Relaxed point defects in Ca2Al2Sn2O9 (Pbcn)

Each is one defect in a periodic cell, named by the atoms that it adds and removes. Nearby atoms may have rearranged, and its site needn't be the most stable one. Unless it was free, the lattice is the bulk crystal's, which may come from another functional.

O in place of one Ca atom (Al16Ca15O73Sn16, charge -3, atomic moments summing to 0.9 μB), loosely relaxed in r2SCAN:
120
Lattice="8.9948 -5.5003 0 8.9948 5.5003 0 0 0 14.9142" pbc="T T T"
O 8.487 3.731 0.144
Al 10.376 -1.664 0.434
Al 11.988 1.134 0.45
Al 3.01 1.068 0.472
Al 10.25 3.907 0.522
O 2.595 -0.526 0.905
O 11.086 -3.09 1.049
O 8.808 -1.231 1.054
O 11.376 -0.368 1.078
O 4.595 1.489 1.111
O 13.541 1.561 1.114
O 10.911 2.352 1.099
O 14.928 -1.043 1.308
O 7.489 -3.843 1.445
O 5.917 -1.055 1.364
O 7.518 1.715 1.386
O 9.232 4.548 1.98
Ca 12.851 -2 2.143
Ca 3.796 -1.909 2.231
Ca 9.558 0.756 2.23
Sn 7.565 -1.998 2.45
Sn 5.895 0.747 2.452
Sn 14.783 0.746 2.475
Sn 7.577 3.496 2.506
O 5.979 -2.94 3.409
O 7.487 -0.175 3.382
O 5.966 2.535 3.383
O 16.032 -0.389 3.628
O 13.339 -0.139 3.672
O 8.99 -2.624 3.753
O 4.598 -0.14 3.788
O 8.954 2.559 3.848
Ca 8.905 -4.802 3.937
O 1.825 -0.35 3.984
O 12.016 -2.92 4.092
O 10.476 -0.153 4.145
O 12.002 2.534 4.11
Sn 10.422 -1.989 5.037
Sn 3.19 0.749 5.006
Sn 12.098 0.744 5.034
Sn 10.424 3.468 5.024
Ca 14.173 -1.901 5.207
Ca 5.15 -1.999 5.309
Ca 8.416 0.743 5.291
O 10.46 -3.839 6.038
O 12.076 -1.053 6.138
O 3.13 -1.053 6.163
O 10.474 1.692 6.175
O 6.928 -3.115 6.421
O 6.588 -0.398 6.423
O 13.395 1.485 6.386
O 4.422 1.561 6.38
O 7.044 2.329 6.411
O 9.201 4.282 6.378
O 9.188 -1.238 6.463
O 15.431 -0.509 6.509
Al 5.964 1.105 7.042
Al 14.984 1.063 7.013
Al 7.641 3.864 7.009
Al 7.614 -1.681 7.06
Al 10.368 -3.832 7.814
Al 3.102 -1.059 7.916
Al 12.092 -1.067 7.902
Al 10.418 1.691 7.935
O 11.031 -2.347 8.482
O 2.438 0.436 8.504
O 8.874 -4.234 8.611
O 4.635 -1.487 8.618
O 11.462 0.42 8.557
O 8.889 1.24 8.626
O 11.059 3.179 8.567
O 13.588 -1.505 8.655
O 7.55 -1.675 8.842
O 5.972 1.064 8.817
O 14.977 1.066 8.82
O 7.575 3.813 8.811
Ca 3.872 1.986 9.637
Ca 9.617 -0.78 9.66
Ca 12.926 1.986 9.653
Ca 9.606 4.764 9.657
Sn 14.913 -0.728 9.943
Sn 7.602 -3.477 9.962
Sn 5.909 -0.716 9.963
Sn 7.605 2.037 9.957
O 5.99 2.941 10.838
O 6.018 -2.54 10.886
O 7.488 0.22 10.892
O 16.497 0.201 10.888
O 8.992 -2.569 11.207
O 4.487 0.182 11.174
O 13.524 0.177 11.216
O 9.013 2.941 11.184
O 11.962 -2.501 11.505
O 1.525 0.247 11.508
O 10.528 0.254 11.506
O 12.019 2.987 11.493
Sn 10.433 2.082 12.448
Sn 10.395 -3.452 12.465
Sn 3.1 -0.703 12.478
Sn 12.089 -0.69 12.452
Ca 8.393 -0.678 12.809
Ca 5.075 1.963 12.76
Ca 14.136 2.028 12.798
Ca 8.425 4.74 12.818
O 10.428 -1.644 13.563
O 3.021 1.107 13.578
O 12.036 1.113 13.582
O 6.743 3.167 13.615
O 10.563 3.847 13.561
O 4.508 -1.427 13.693
O 9.13 1.31 13.75
O 9.129 -4.229 13.814
O 7.004 -2.299 13.932
O 13.294 -1.435 13.851
O 6.636 0.524 13.946
O 15.547 0.472 13.887
Al 14.885 -1.038 14.45
Al 5.972 -0.981 14.511
Al 7.674 1.952 14.516
Al 7.625 -3.806 14.586

O in place of one Ca atom (Al16Ca15O73Sn16, charge +1, atomic moments summing to 0.9 μB), loosely relaxed in r2SCAN:
120
Lattice="8.9948 -5.5003 0 8.9948 5.5003 0 0 0 14.9142" pbc="T T T"
Al 10.371 -1.676 0.414
Al 12.07 1.052 0.419
Al 10.333 3.731 0.411
Al 3.01 1.123 0.482
O 8.72 4.132 0.96
O 11.083 -3.082 1.082
O 8.815 -1.248 1.063
O 11.393 -0.4 1.067
O 13.615 1.453 1.098
O 11.066 2.341 1.099
O 4.576 1.402 1.158
O 2.31 -0.428 1.277
O 7.457 -3.815 1.372
O 5.945 -1.087 1.376
O 14.926 -1.09 1.357
O 7.514 1.685 1.364
Ca 3.992 -2.1 2.206
Ca 12.86 -1.973 2.164
Ca 9.573 0.725 2.17
O 1.256 0.068 2.401
Sn 7.646 -2.084 2.483
Sn 5.905 0.684 2.484
Sn 14.914 0.718 2.463
Sn 7.525 3.459 2.503
O 5.995 -2.972 3.435
O 7.5 -0.23 3.395
O 5.978 2.487 3.43
O 16.36 -0.311 3.492
O 1.653 -0.24 3.636
O 13.478 -0.144 3.718
O 9.019 2.61 3.677
O 4.49 -0.169 3.766
O 8.947 -2.811 3.857
O 12.037 -2.896 4.09
O 10.498 -0.169 4.083
O 11.98 2.558 4.081
Sn 10.401 -1.995 4.994
Sn 12.121 0.718 4.987
Sn 3.232 0.844 5.022
Sn 10.373 3.384 4.998
Ca 8.299 -4.631 5.172
Ca 5.125 -1.975 5.308
Ca 14.156 -1.926 5.276
Ca 8.397 0.71 5.276
O 10.48 -3.873 6.036
O 2.943 -0.971 6.015
O 12.061 -1.051 6.116
O 10.43 1.675 6.131
O 9.124 4.348 6.2
O 6.929 -3.15 6.41
O 9.173 -1.269 6.432
O 6.581 -0.402 6.403
O 15.542 -0.396 6.414
O 13.349 1.522 6.37
O 4.436 1.552 6.422
O 7.03 2.347 6.386
Al 7.629 3.86 7.011
Al 7.601 -1.683 7.056
Al 5.991 1.099 7.063
Al 14.896 1.081 7.056
Al 10.393 -3.805 7.838
Al 3.068 -1.032 7.836
Al 12.097 -1.053 7.891
Al 10.407 1.677 7.907
O 8.851 -4.225 8.528
O 11.053 -2.331 8.493
O 4.622 -1.455 8.508
O 2.439 0.442 8.493
O 11.467 0.435 8.541
O 11.025 3.204 8.47
O 13.637 -1.497 8.571
O 8.87 1.243 8.584
O 7.528 -1.682 8.824
O 5.974 1.078 8.83
O 14.939 1.07 8.824
O 7.583 3.816 8.789
Ca 9.603 -0.773 9.633
Ca 3.886 1.985 9.621
Ca 12.897 2.016 9.639
Ca 9.609 4.767 9.65
Sn 7.594 -3.476 9.932
Sn 5.894 -0.723 9.931
Sn 14.898 -0.727 9.939
Sn 7.613 2.026 9.95
O 5.981 -2.545 10.849
O 16.499 0.204 10.845
O 7.485 0.204 10.872
O 6.031 2.966 10.877
O 8.997 -2.592 11.174
O 4.498 0.148 11.206
O 13.499 0.154 11.197
O 9.012 2.915 11.199
O 12.007 -2.58 11.542
O 1.52 0.198 11.529
O 10.499 0.193 11.517
O 11.99 2.955 11.537
Sn 10.382 -3.48 12.439
Sn 12.096 -0.738 12.438
Sn 10.394 2.007 12.438
Sn 3.103 -0.733 12.461
Ca 8.376 -0.772 12.745
Ca 5.077 1.981 12.743
Ca 8.388 4.767 12.739
Ca 14.105 1.986 12.759
O 10.446 -1.682 13.551
O 3.002 1.015 13.635
O 12.029 1.06 13.564
O 10.454 3.822 13.589
O 9.113 -4.229 13.79
O 13.365 -1.498 13.82
O 9.139 1.277 13.848
O 6.923 -2.326 13.856
O 4.304 -1.48 13.924
O 6.528 0.431 13.865
O 15.547 0.433 13.86
O 6.972 3.194 13.882
Al 7.596 -3.805 14.531
Al 5.899 -1.062 14.521
Al 14.901 -1.042 14.501
Al 7.58 1.68 14.504

O in place of one Al atom (Al15Ca16O73Sn16, charge +1), loosely relaxed in r2SCAN:
120
Lattice="8.9948 -5.5003 0 8.9948 5.5003 0 0 0 14.9142" pbc="T T T"
Al 10.398 -1.694 0.42
Al 3.086 1.056 0.429
Al 12.07 1.055 0.431
Al 10.401 3.806 0.431
O 11.04 -3.178 1.056
O 8.841 -1.249 1.059
O 2.445 -0.429 1.064
O 11.434 -0.431 1.064
O 4.637 1.496 1.081
O 13.627 1.498 1.071
O 11.036 2.32 1.072
O 8.85 4.251 1.08
O 7.523 -3.798 1.337
O 5.946 -1.046 1.348
O 14.951 -1.04 1.336
O 7.535 1.704 1.346
Ca 12.898 -1.981 2.148
Ca 9.591 -4.733 2.156
Ca 3.89 -1.983 2.173
Ca 9.584 0.761 2.165
Sn 7.587 -2.002 2.454
Sn 5.893 0.745 2.473
Sn 14.886 0.744 2.465
Sn 7.6 3.491 2.469
O 5.998 -2.939 3.389
O 7.489 -0.189 3.388
O 16.483 -0.19 3.382
O 6.006 2.564 3.385
O 8.986 -2.889 3.686
O 4.51 -0.149 3.735
O 13.498 -0.142 3.728
O 8.995 2.605 3.729
O 12.023 -2.933 4.026
O 1.518 -0.214 4.035
O 10.503 -0.184 4.047
O 12.007 2.564 4.073
Sn 10.386 -2.008 4.933
Sn 3.112 0.743 4.973
Sn 12.098 0.738 4.969
Sn 10.397 3.48 4.977
Ca 8.397 -4.752 5.248
Ca 5.108 -1.986 5.272
Ca 14.096 -2.004 5.259
Ca 8.391 0.749 5.268
O 10.444 -3.823 5.924
O 12.035 -1.078 6.085
O 3.04 -1.05 6.116
O 10.45 1.678 6.095
O 6.986 -3.216 6.407
O 9.153 -1.258 6.364
O 6.556 -0.46 6.425
O 15.536 -0.448 6.408
O 4.355 1.487 6.381
O 13.347 1.483 6.391
O 6.946 2.298 6.389
O 9.136 4.24 6.37
Al 7.618 -1.721 7.035
Al 5.904 1.038 7.032
Al 14.905 1.047 7.025
Al 7.589 3.781 7.018
Al 12.06 -1.085 7.83
Al 3.115 -1.12 7.869
Al 10.385 1.648 7.858
O 10.409 -3.788 7.966
O 9.235 -4.065 8.349
O 11.384 0.352 8.524
O 8.836 1.253 8.548
O 11.067 3.111 8.505
O 10.95 -2.35 8.632
O 4.661 -1.562 8.559
O 13.571 -1.494 8.575
O 7.555 -1.794 8.828
O 2.594 0.271 8.81
O 5.941 1.053 8.813
O 15.031 1.066 8.815
O 7.544 3.816 8.801
Ca 12.858 1.943 9.647
Ca 3.868 1.974 9.636
Ca 9.528 -0.725 9.671
Ca 9.683 4.652 9.672
Sn 14.902 -0.751 9.912
Sn 7.587 2.008 9.935
Sn 5.836 -0.698 9.951
Sn 7.483 -3.41 10.089
O 7.484 0.168 10.842
O 16.595 0.209 10.753
O 5.908 -2.506 10.922
O 6.01 2.955 10.855
O 8.979 -2.602 11.189
O 4.483 0.178 11.215
O 13.535 0.16 11.179
O 8.991 2.893 11.179
O 11.97 -2.537 11.504
O 1.476 0.198 11.545
O 10.51 0.214 11.507
O 11.967 2.961 11.507
Sn 12.098 -0.725 12.434
Sn 10.404 -3.481 12.462
Sn 3.08 -0.727 12.455
Sn 10.388 2.023 12.453
Ca 8.387 -0.739 12.786
Ca 5.095 2.006 12.758
Ca 14.042 2.008 12.816
Ca 8.406 4.754 12.754
O 10.451 -1.683 13.554
O 3.034 1.071 13.566
O 12.017 1.059 13.566
O 10.445 3.809 13.569
O 9.118 -4.223 13.817
O 6.924 -2.304 13.838
O 4.346 -1.471 13.831
O 13.359 -1.475 13.808
O 6.543 0.448 13.843
O 15.544 0.446 13.811
O 9.119 1.267 13.817
O 6.945 3.199 13.834
Al 7.573 -3.787 14.484
Al 5.897 -1.032 14.493
Al 14.906 -1.034 14.479
Al 7.577 1.716 14.491

O in place of one Al atom (Al15Ca16O73Sn16, charge -1), loosely relaxed in r2SCAN:
120
Lattice="8.9948 -5.5003 0 8.9948 5.5003 0 0 0 14.9142" pbc="T T T"
Al 10.406 -1.69 0.426
Al 3.098 1.064 0.419
Al 12.084 1.062 0.432
Al 10.413 3.81 0.419
O 8.846 -1.24 1.049
O 2.466 -0.429 1.041
O 11.047 -3.178 1.053
O 11.445 -0.426 1.062
O 4.646 1.503 1.084
O 13.627 1.5 1.103
O 11.038 2.322 1.066
O 8.868 4.25 1.083
O 7.525 -3.799 1.332
O 5.943 -1.046 1.346
O 14.972 -1.033 1.335
O 7.547 1.707 1.342
Ca 12.919 -1.966 2.144
Ca 9.602 -4.739 2.162
Ca 3.885 -1.972 2.205
Ca 9.6 0.756 2.176
Sn 7.594 -2.002 2.447
Sn 5.895 0.748 2.48
Sn 14.906 0.747 2.481
Sn 7.625 3.493 2.478
O 6.011 -2.933 3.398
O 7.502 -0.185 3.372
O 16.513 -0.183 3.387
O 6.034 2.568 3.384
O 9.002 -2.886 3.639
O 4.521 -0.155 3.73
O 13.527 -0.16 3.729
O 9.015 2.578 3.715
O 1.57 -0.306 3.945
O 12.111 -2.919 3.991
O 10.545 -0.229 4.026
O 12.016 2.506 4.054
Sn 10.431 -2.066 4.928
Sn 3.078 0.745 4.971
Sn 12.115 0.701 4.981
Sn 10.432 3.461 4.971
Ca 8.483 -4.754 5.29
Ca 5.13 -1.983 5.31
Ca 14.085 -2.039 5.272
Ca 8.405 0.737 5.262
O 10.481 -3.849 5.832
O 3.061 -1.085 6.087
O 12.044 -1.092 6.12
O 10.461 1.656 6.084
O 9.165 -1.211 6.29
O 4.408 1.454 6.321
O 13.394 1.477 6.343
O 9.139 4.202 6.338
O 7.047 -3.235 6.443
O 6.593 -0.474 6.421
O 15.533 -0.471 6.402
O 6.971 2.279 6.383
Al 5.926 1.019 7.027
Al 14.93 1.036 7.024
Al 7.597 3.77 7.01
Al 7.679 -1.725 7.051
Al 3.136 -1.105 7.872
Al 11.984 -1.125 7.874
Al 10.386 1.647 7.853
O 9.711 -3.099 8.051
O 4.709 -1.615 8.49
O 11.378 0.362 8.524
O 8.83 1.262 8.54
O 11.09 3.09 8.481
O 13.49 -1.555 8.627
O 10.872 -2.349 8.727
O 2.58 0.238 8.728
O 7.523 -1.703 8.839
O 14.967 1.03 8.804
O 5.932 1.059 8.805
O 7.524 3.815 8.786
O 9.122 -4.06 8.884
Ca 3.728 1.857 9.569
Ca 12.868 1.956 9.61
Ca 9.755 4.77 9.564
Ca 9.507 -0.695 9.7
Sn 14.863 -0.758 9.904
Sn 5.852 -0.723 9.898
Sn 7.588 2.035 9.929
Sn 7.532 -3.428 10.056
O 16.483 0.208 10.823
O 5.932 -2.522 10.892
O 7.467 0.203 10.851
O 6.041 2.977 10.882
O 4.51 0.149 11.213
O 13.495 0.154 11.185
O 9.011 2.896 11.17
O 8.929 -2.544 11.3
O 11.973 -2.556 11.517
O 10.502 0.206 11.531
O 11.982 2.95 11.512
O 1.475 0.2 11.559
Sn 3.091 -0.727 12.436
Sn 12.097 -0.739 12.435
Sn 10.39 2.023 12.44
Sn 10.386 -3.474 12.458
Ca 5.096 1.999 12.71
Ca 8.401 4.747 12.697
Ca 8.379 -0.734 12.782
Ca 14.056 2.002 12.764
O 10.461 -1.68 13.57
O 3.05 1.066 13.562
O 12.032 1.054 13.571
O 10.448 3.803 13.561
O 9.125 -4.238 13.833
O 6.926 -2.307 13.848
O 4.347 -1.487 13.821
O 13.365 -1.487 13.814
O 15.532 0.448 13.819
O 9.123 1.271 13.817
O 6.958 3.199 13.835
O 6.534 0.449 13.853
Al 7.574 -3.795 14.479
Al 5.89 -1.039 14.491
Al 14.914 -1.041 14.477
Al 7.579 1.714 14.49

O in place of one Al atom (Al15Ca16O73Sn16, charge -3), loosely relaxed in r2SCAN:
120
Lattice="8.9948 -5.5003 0 8.9948 5.5003 0 0 0 14.9142" pbc="T T T"
Al 10.416 -1.692 0.426
Al 3.11 1.062 0.426
Al 12.102 1.06 0.441
Al 10.431 3.813 0.428
O 11.053 -3.181 1.057
O 8.87 -1.239 1.08
O 2.49 -0.433 1.054
O 11.46 -0.431 1.065
O 4.651 1.509 1.104
O 13.647 1.497 1.11
O 11.058 2.321 1.073
O 8.893 4.26 1.1
O 7.553 -3.793 1.341
O 5.969 -1.035 1.35
O 14.99 -1.037 1.346
O 7.563 1.705 1.347
Ca 9.618 -4.729 2.212
Ca 3.921 -1.968 2.221
Ca 12.924 -1.962 2.181
Ca 9.63 0.746 2.213
Sn 7.628 -2 2.486
Sn 14.932 0.749 2.498
Sn 5.914 0.754 2.496
Sn 7.649 3.497 2.49
O 6.015 -2.913 3.382
O 7.529 -0.171 3.388
O 16.554 -0.168 3.385
O 6.058 2.575 3.397
O 9.044 -2.864 3.675
O 13.54 -0.159 3.706
O 4.534 -0.136 3.736
O 9.059 2.566 3.68
O 12.111 -2.917 4.019
O 1.616 -0.293 3.955
O 10.589 -0.22 4.061
O 12.059 2.501 4.055
Sn 10.467 -2.036 5.034
Sn 12.182 0.71 5.036
Sn 3.092 0.761 5.017
Sn 10.472 3.449 4.952
Ca 14.1 -2.027 5.31
Ca 8.426 0.774 5.308
Ca 8.524 -4.728 5.394
Ca 5.149 -1.992 5.35
O 10.515 -3.825 5.923
O 3.077 -1.076 6.098
O 12.086 -1.051 6.141
O 10.511 1.666 6.095
O 6.964 -3.091 6.337
O 9.159 -1.187 6.328
O 15.499 -0.496 6.291
O 4.426 1.477 6.342
O 13.505 1.464 6.348
O 9.146 4.121 6.254
O 6.602 -0.403 6.42
O 6.995 2.321 6.411
Al 7.612 3.849 7.029
Al 7.656 -1.674 7.056
Al 15.108 1.033 7.074
Al 5.947 1.074 7.054
O 8.099 -4.947 7.713
Al 3.103 -1.052 7.889
Al 12.093 -1.019 7.933
Al 10.406 1.706 7.871
O 4.674 -1.545 8.516
O 13.694 -1.467 8.502
O 11.522 0.53 8.503
O 11.025 3.185 8.5
O 8.814 -3.974 8.567
O 8.874 1.226 8.556
O 11.056 -2.12 8.705
O 2.523 0.311 8.679
O 7.495 -1.622 8.838
O 5.933 1.098 8.826
O 7.541 3.748 8.81
O 14.87 1.118 8.862
Ca 3.611 1.996 9.441
Ca 9.616 4.989 9.397
Ca 9.628 -0.794 9.604
Ca 12.865 2.025 9.606
Sn 5.845 -0.675 9.907
Sn 14.895 -0.736 9.909
Sn 7.615 2.027 9.932
Sn 7.499 -3.411 9.996
O 16.462 0.238 10.847
O 5.956 -2.469 10.919
O 7.428 0.24 10.898
O 6.091 3.019 10.927
O 8.95 -2.587 11.247
O 13.493 0.147 11.206
O 4.484 0.152 11.222
O 9.013 2.874 11.21
O 1.46 0.18 11.54
O 10.5 0.176 11.54
O 12.006 -2.588 11.563
O 12.009 2.919 11.554
Sn 10.385 -3.494 12.438
Sn 12.107 -0.754 12.435
Sn 3.084 -0.739 12.424
Sn 10.395 2.003 12.439
Ca 8.385 -0.751 12.723
Ca 5.096 1.984 12.663
Ca 14.067 1.993 12.745
Ca 8.401 4.721 12.656
O 10.45 -1.7 13.572
O 3.043 1.043 13.572
O 12.041 1.038 13.584
O 10.452 3.794 13.572
O 9.126 -4.254 13.821
O 4.359 -1.492 13.823
O 13.371 -1.503 13.832
O 15.531 0.439 13.839
O 9.134 1.242 13.826
O 6.947 -2.315 13.857
O 6.538 0.441 13.856
O 6.978 3.19 13.854
Al 7.585 -3.809 14.486
Al 14.923 -1.058 14.487
Al 5.904 -1.049 14.493
Al 7.59 1.696 14.493

O in place of one Al atom (Al15Ca16O73Sn16, charge -5), loosely relaxed in r2SCAN:
120
Lattice="8.9948 -5.5003 0 8.9948 5.5003 0 0 0 14.9142" pbc="T T T"
Al 10.417 -1.695 0.431
Al 12.111 1.047 0.442
Al 3.106 1.054 0.425
Al 10.43 3.799 0.432
O 11.054 -3.188 1.066
O 8.88 -1.254 1.115
O 2.491 -0.445 1.05
O 11.47 -0.442 1.072
O 4.643 1.485 1.117
O 13.657 1.501 1.097
O 11.064 2.308 1.072
O 8.9 4.234 1.114
O 7.548 -3.797 1.338
O 14.991 -1.053 1.327
O 5.963 -1.064 1.361
O 7.567 1.686 1.358
Ca 9.618 -4.75 2.235
Ca 12.921 -1.987 2.188
Ca 9.639 0.73 2.246
Ca 3.907 -1.98 2.269
Sn 7.627 -2.025 2.508
Sn 5.918 0.726 2.495
Sn 14.923 0.728 2.501
Sn 7.647 3.483 2.502
O 16.587 -0.16 3.33
O 6.008 -2.938 3.401
O 7.528 -0.192 3.403
O 6.038 2.558 3.368
O 13.478 -0.173 3.62
O 9.038 -2.894 3.69
O 4.556 -0.176 3.732
O 9.033 2.527 3.681
O 1.666 -0.368 3.91
O 12.094 -2.981 4.018
O 12.002 2.446 4.034
O 10.574 -0.268 4.081
Sn 3.096 0.685 5.019
Sn 12.188 0.681 5.03
Sn 10.444 3.405 4.969
Sn 10.472 -2.09 5.067
Ca 14.072 -2.158 5.302
Ca 8.445 -4.756 5.437
Ca 8.432 0.679 5.39
Ca 5.231 -2.005 5.464
O 10.51 -3.906 5.912
O 15.368 -0.548 5.913
O 3.068 -1.133 6.107
O 12.107 -1.088 6.109
O 10.485 1.638 6.125
O 9.127 4.128 6.221
O 4.495 1.337 6.308
O 13.493 1.427 6.347
O 6.951 -3.155 6.37
O 9.214 -1.252 6.391
O 6.722 -0.491 6.516
O 7.012 2.322 6.466
Al 7.518 3.99 7.011
Al 15.116 0.873 7.05
Al 6.022 1.004 7.081
Al 7.812 -1.903 7.268
O 16.724 0.197 7.649
Al 3.051 -1.03 7.905
Al 12.263 -0.909 7.884
Al 10.38 1.725 7.914
O 13.939 -1.247 8.259
O 8.827 -3.128 8.502
O 11.576 0.581 8.463
O 10.954 3.238 8.507
O 4.591 -1.5 8.582
O 2.547 0.43 8.573
O 11.381 -2.056 8.741
O 8.924 1.132 8.669
O 5.902 1.143 8.847
O 14.816 1.249 8.879
O 7.61 3.667 8.852
O 7.346 -1.351 8.956
Ca 0.466 0.002 9.012
Ca 9.705 -0.993 9.506
Ca 3.733 1.987 9.475
Ca 12.838 2.069 9.619
Sn 15.017 -0.656 9.833
Sn 7.458 -3.266 9.915
Sn 5.767 -0.615 9.966
Sn 7.629 2.016 9.962
O 16.555 0.359 10.753
O 6.051 3.116 10.909
O 5.93 -2.413 10.982
O 7.224 0.385 11.088
O 4.38 0.195 11.228
O 13.524 0.156 11.185
O 8.929 -2.547 11.316
O 8.955 2.798 11.337
O 10.51 0.146 11.524
O 1.431 0.201 11.524
O 12.008 -2.609 11.568
O 11.991 2.909 11.59
Sn 10.369 -3.483 12.441
Sn 12.143 -0.769 12.396
Sn 3.026 -0.736 12.432
Sn 10.39 1.959 12.462
Ca 5.145 1.965 12.627
Ca 8.415 4.727 12.552
Ca 8.369 -0.75 12.698
Ca 14.066 1.991 12.734
O 10.462 -1.699 13.586
O 3.036 1.042 13.58
O 12.051 1.013 13.586
O 10.433 3.785 13.582
O 9.135 -4.265 13.844
O 4.351 -1.484 13.81
O 13.398 -1.519 13.809
O 15.543 0.427 13.816
O 6.943 -2.323 13.876
O 6.53 0.435 13.907
O 9.161 1.19 13.884
O 7.011 3.174 13.853
Al 7.587 -3.822 14.484
Al 5.891 -1.064 14.502
Al 14.948 -1.075 14.468
Al 7.609 1.679 14.505

O in place of one Al atom (Al15Ca16O73Sn16, charge -2, atomic moments summing to 0.9 μB), loosely relaxed in r2SCAN:
120
Lattice="8.9948 -5.5003 0 8.9948 5.5003 0 0 0 14.9142" pbc="T T T"
Al 10.411 -1.693 0.429
Al 3.108 1.063 0.426
Al 12.09 1.059 0.441
Al 10.421 3.81 0.429
O 2.482 -0.433 1.044
O 11.052 -3.181 1.059
O 8.859 -1.243 1.068
O 11.452 -0.431 1.065
O 4.652 1.505 1.096
O 13.635 1.495 1.112
O 11.043 2.318 1.071
O 8.88 4.254 1.1
O 7.538 -3.8 1.342
O 5.959 -1.047 1.348
O 14.988 -1.034 1.346
O 7.558 1.706 1.345
Ca 9.613 -4.74 2.19
Ca 3.899 -1.973 2.222
Ca 12.933 -1.959 2.154
Ca 9.611 0.754 2.194
Sn 7.615 -2.006 2.469
Sn 5.918 0.75 2.477
Sn 14.923 0.749 2.494
Sn 7.638 3.497 2.493
O 6.018 -2.924 3.402
O 7.52 -0.182 3.377
O 16.536 -0.175 3.406
O 6.05 2.567 3.394
O 9.028 -2.89 3.654
O 4.559 -0.168 3.724
O 13.548 -0.161 3.726
O 9.022 2.57 3.716
O 1.626 -0.334 3.913
O 12.162 -2.92 3.995
O 10.572 -0.245 4.019
O 12.011 2.494 4.039
Sn 10.484 -2.076 4.96
Sn 3.124 0.727 4.955
Sn 12.125 0.703 4.978
Sn 10.441 3.458 4.97
Ca 14.102 -2.05 5.307
Ca 8.421 0.704 5.291
Ca 8.496 -4.715 5.359
Ca 5.178 -1.974 5.361
O 10.544 -3.884 5.805
O 3.069 -1.094 6.085
O 12.081 -1.064 6.11
O 10.458 1.665 6.087
O 9.178 -1.227 6.251
O 4.463 1.404 6.309
O 13.383 1.487 6.335
O 9.142 4.214 6.318
O 6.954 -3.215 6.404
O 15.555 -0.458 6.412
O 6.999 2.276 6.399
O 6.672 -0.502 6.488
Al 5.975 0.993 7.046
Al 14.903 1.029 7.039
Al 7.612 3.778 7.02
Al 7.767 -1.822 7.116
O 9.16 -3.243 7.78
Al 3.091 -1.059 7.874
Al 12.048 -1.058 7.89
Al 10.399 1.678 7.861
O 4.659 -1.552 8.514
O 13.63 -1.496 8.514
O 11.485 0.475 8.501
O 11.041 3.148 8.489
O 8.859 1.234 8.556
O 8.705 -4.224 8.652
O 11 -2.184 8.677
O 2.486 0.283 8.697
O 5.935 1.088 8.819
O 14.904 1.063 8.822
O 7.566 3.815 8.795
O 7.472 -1.675 8.899
Ca 3.623 1.946 9.458
Ca 9.594 -0.783 9.642
Ca 12.856 2.006 9.614
Ca 9.702 4.816 9.552
Sn 5.837 -0.69 9.91
Sn 14.867 -0.748 9.902
Sn 7.603 2.029 9.927
Sn 7.466 -3.416 10.077
O 5.892 -2.492 10.928
O 7.436 0.231 10.888
O 16.441 0.222 10.86
O 6.075 3.002 10.893
O 13.479 0.145 11.191
O 4.475 0.159 11.21
O 9.016 2.894 11.183
O 8.939 -2.59 11.265
O 11.986 -2.575 11.54
O 10.491 0.189 11.534
O 11.983 2.937 11.536
O 1.459 0.186 11.567
Sn 3.087 -0.734 12.439
Sn 12.093 -0.748 12.437
Sn 10.387 2.013 12.443
Sn 10.387 -3.486 12.459
Ca 8.38 -0.745 12.749
Ca 5.093 1.99 12.67
Ca 8.393 4.732 12.695
Ca 14.047 1.985 12.773
O 10.45 -1.693 13.573
O 12.027 1.043 13.581
O 3.048 1.056 13.57
O 10.445 3.797 13.573
O 9.124 -4.249 13.835
O 4.351 -1.495 13.826
O 13.366 -1.496 13.822
O 15.529 0.44 13.838
O 9.118 1.253 13.815
O 6.962 3.192 13.845
O 6.936 -2.315 13.851
O 6.529 0.441 13.855
Al 7.577 -3.804 14.488
Al 14.915 -1.053 14.487
Al 5.896 -1.05 14.493
Al 7.577 1.701 14.491
